Relaxed point defects in Sc2Mo3O12 (Pbcn)

Each is one defect in a periodic cell, named by the atoms that it adds and removes. Nearby atoms may have rearranged, and its site needn't be the most stable one. Unless it was free, the lattice is the bulk crystal's, which may come from another functional.

One Mo vacancy (Mo11O48Sc8, charge -5, atomic moments summing to 0.8 μB), loosely relaxed in r2SCAN:
67
Lattice="0 9.5919 0 0 0 9.6859 13.2955 0 0" pbc="T T T"
O 9.77 7.876 0.127
O 10.147 3.115 0.236
Sc 1.615 2.418 0.32
Sc 5.037 7.131 0.445
O 12.99 3.313 0.776
O 11.352 5.659 0.926
O 7.054 7.821 0.909
O 8.468 0.715 0.983
Mo 11.408 3.932 1.195
Mo 8.608 8.56 1.243
O 1.064 0.718 1.276
O 7.432 3.48 1.329
O 12.392 8.533 1.31
O 3.015 3.171 1.496
O 5.45 5.556 1.718
O 4.348 8.256 2.012
Mo 13.157 0.209 2.545
Mo 6.649 4.546 2.513
O 11.093 3.677 2.899
O 9 8.202 2.923
O 11.396 0.69 2.969
O 7.883 5.585 3.233
O 0.197 1.838 3.468
O 1.818 6.038 3.497
O 0.55 8.688 3.7
Mo 4.755 8.665 3.696
O 4.95 0.804 3.785
O 5.867 3.648 3.768
O 6.295 7.869 4.125
Sc 11.765 2.203 4.294
Sc 8.233 7.176 4.593
Sc 1.54 7.143 4.83
O 3.506 8.165 4.789
O 9.748 1.811 5.03
O 10.021 6.366 5.131
Sc 4.696 2.468 5.213
O 3.022 2.866 5.399
O 12.844 6.57 5.575
O 7.074 1.773 5.714
O 11.625 3.992 5.695
O 8.492 8.865 5.758
O 12.312 1.097 5.949
Mo 8.583 1.034 6.073
Mo 11.414 5.707 6.052
O 7.354 6.002 6.095
O 1.203 8.884 6.572
O 4.715 0.908 6.745
O 5.468 3.938 6.739
O 2.203 6.178 6.753
Mo 13.241 0.29 7.216
Mo 6.693 4.982 7.377
O 8.962 1.298 7.804
O 11.161 5.991 7.77
O 7.978 4.005 8.114
O 12.061 8.858 8.089
O 0.63 1.488 8.293
Mo 1.919 5.849 8.434
Mo 4.844 0.886 8.469
O 5.991 6.009 8.622
O 1.787 4.123 8.675
O 5.029 8.778 8.909
O 6.295 1.783 8.985
O 0.417 6.608 8.972
O 3.397 1.566 9.184
Sc 8.266 2.383 9.429
O 3.273 6.503 9.398
Sc 11.859 7.418 9.527

One interstitial Mo atom (Mo13O48Sc8, charge +6), loosely relaxed in r2SCAN:
69
Lattice="0 9.5919 0 0 0 9.6859 13.2955 0 0" pbc="T T T"
O 9.506 7.66 0.043
O 10.169 3.31 0.227
Sc 1.42 2.478 0.319
Sc 4.949 6.925 0.271
O 12.923 3.346 0.846
O 6.623 8.667 1.008
O 8.707 0.69 1.06
O 11.429 5.802 1.075
Mo 11.396 4.048 1.307
O 5.832 5.328 1.301
Mo 9.757 8.718 1.331
O 11.623 8.701 1.348
Mo 6.764 0.728 1.408
O 0.937 0.705 1.554
O 7.348 2.745 1.579
O 2.213 3.417 2.012
O 4.231 7.774 2.072
Mo 6.75 4.333 2.417
Mo 13.11 9.357 2.461
O 9.038 8.063 2.727
O 5.631 0.66 2.84
O 11.049 3.605 2.958
O 7.97 5.358 3.107
O 0.667 8.17 3.385
O 12.245 0.809 3.51
Mo 4.824 8.506 3.513
Mo 1.958 3.815 3.715
O 5.712 3.815 3.703
O 2.08 5.559 3.97
O 6.194 7.603 4.063
O 0.365 3.257 4.195
Sc 8.274 7.018 4.526
O 3.535 8.407 4.641
Sc 11.729 2.529 4.675
O 3.199 2.95 4.676
O 10.209 6.6 4.825
O 9.748 1.685 4.925
Sc 1.562 7.229 5.132
O 6.922 1.768 5.345
Sc 5.044 2.742 5.39
O 8.337 8.873 5.499
O 12.985 6.411 5.565
O 11.262 4.115 5.831
Mo 8.441 1.01 5.857
Mo 11.364 5.853 5.938
O 7.687 5.789 6.061
O 12.365 1.389 6.259
O 1.034 8.856 6.343
O 5.396 4.179 6.745
O 4.558 1.247 6.85
O 2.281 6.162 6.778
Mo 13.233 0.277 7.294
Mo 6.716 5.175 7.379
O 8.667 1.358 7.614
O 10.923 6.223 7.615
O 12.062 8.855 8.178
O 6.07 6.507 8.308
Mo 1.896 5.685 8.418
Mo 4.516 0.832 8.541
O 0.817 1.2 8.495
O 7.666 4.137 8.462
O 1.726 3.951 8.562
O 0.381 6.459 8.92
O 4.427 8.732 8.858
Sc 8.54 2.536 9.236
Sc 11.785 7.097 9.158
O 3.305 1.645 9.433
O 6.118 1.354 9.497
O 3.22 6.166 9.501

One interstitial Mo atom (Mo13O48Sc8, charge +5, atomic moments summing to 0.9 μB), loosely relaxed in r2SCAN:
69
Lattice="0 9.5919 0 0 0 9.6859 13.2955 0 0" pbc="T T T"
O 10.031 3.18 0.232
Sc 1.482 2.434 0.276
Sc 5.004 7.047 0.305
O 12.854 3.137 0.634
O 11.435 5.637 0.942
O 8.711 0.66 0.972
Mo 11.369 3.883 1.183
O 6.519 8.697 1.181
O 5.858 5.404 1.337
Mo 9.717 8.735 1.29
O 11.6 8.681 1.382
O 0.933 0.649 1.455
Mo 6.685 0.746 1.646
O 7.21 2.727 1.768
O 2.112 3.38 2.034
O 4.132 7.75 2.102
Mo 13.124 9.332 2.422
Mo 6.685 4.376 2.489
O 8.986 8.032 2.668
O 11.138 3.478 2.864
O 5.411 0.655 3.064
O 7.97 5.325 3.179
O 0.709 8.137 3.313
O 12.348 0.807 3.518
Mo 4.75 8.471 3.547
Mo 1.944 3.78 3.745
O 5.584 3.978 3.767
O 2.119 5.521 3.982
O 6.135 7.553 4.066
O 0.359 3.267 4.286
Sc 8.219 7.033 4.494
Sc 11.729 2.505 4.665
O 3.174 2.883 4.686
O 3.473 8.35 4.707
O 9.767 1.653 4.827
O 10.186 6.721 4.829
Sc 1.574 7.215 5.092
O 6.949 1.893 5.292
Sc 5.035 2.765 5.403
O 12.975 6.379 5.414
O 8.237 8.919 5.392
O 11.17 4.153 5.7
Mo 8.432 1.039 5.765
Mo 11.357 5.883 5.854
O 7.722 5.855 6.097
O 12.325 1.398 6.302
O 0.937 8.819 6.274
O 5.383 4.28 6.694
O 2.207 6.176 6.788
O 4.674 1.401 6.98
Mo 13.251 0.282 7.292
Mo 6.741 5.181 7.386
O 8.712 1.312 7.514
O 11.053 6.236 7.564
O 12.133 8.897 8.276
O 0.99 1.194 8.38
O 7.659 4.036 8.378
O 6.151 6.478 8.4
Mo 1.917 5.744 8.461
O 1.754 4.01 8.637
Mo 4.709 0.947 8.665
O 4.538 8.829 8.898
O 0.446 6.555 9.037
Sc 8.396 2.355 9.195
Sc 11.792 7.086 9.184
O 3.302 6.235 9.444
O 6.378 1.369 9.458
O 3.5 1.758 9.595
O 9.557 7.665 9.669
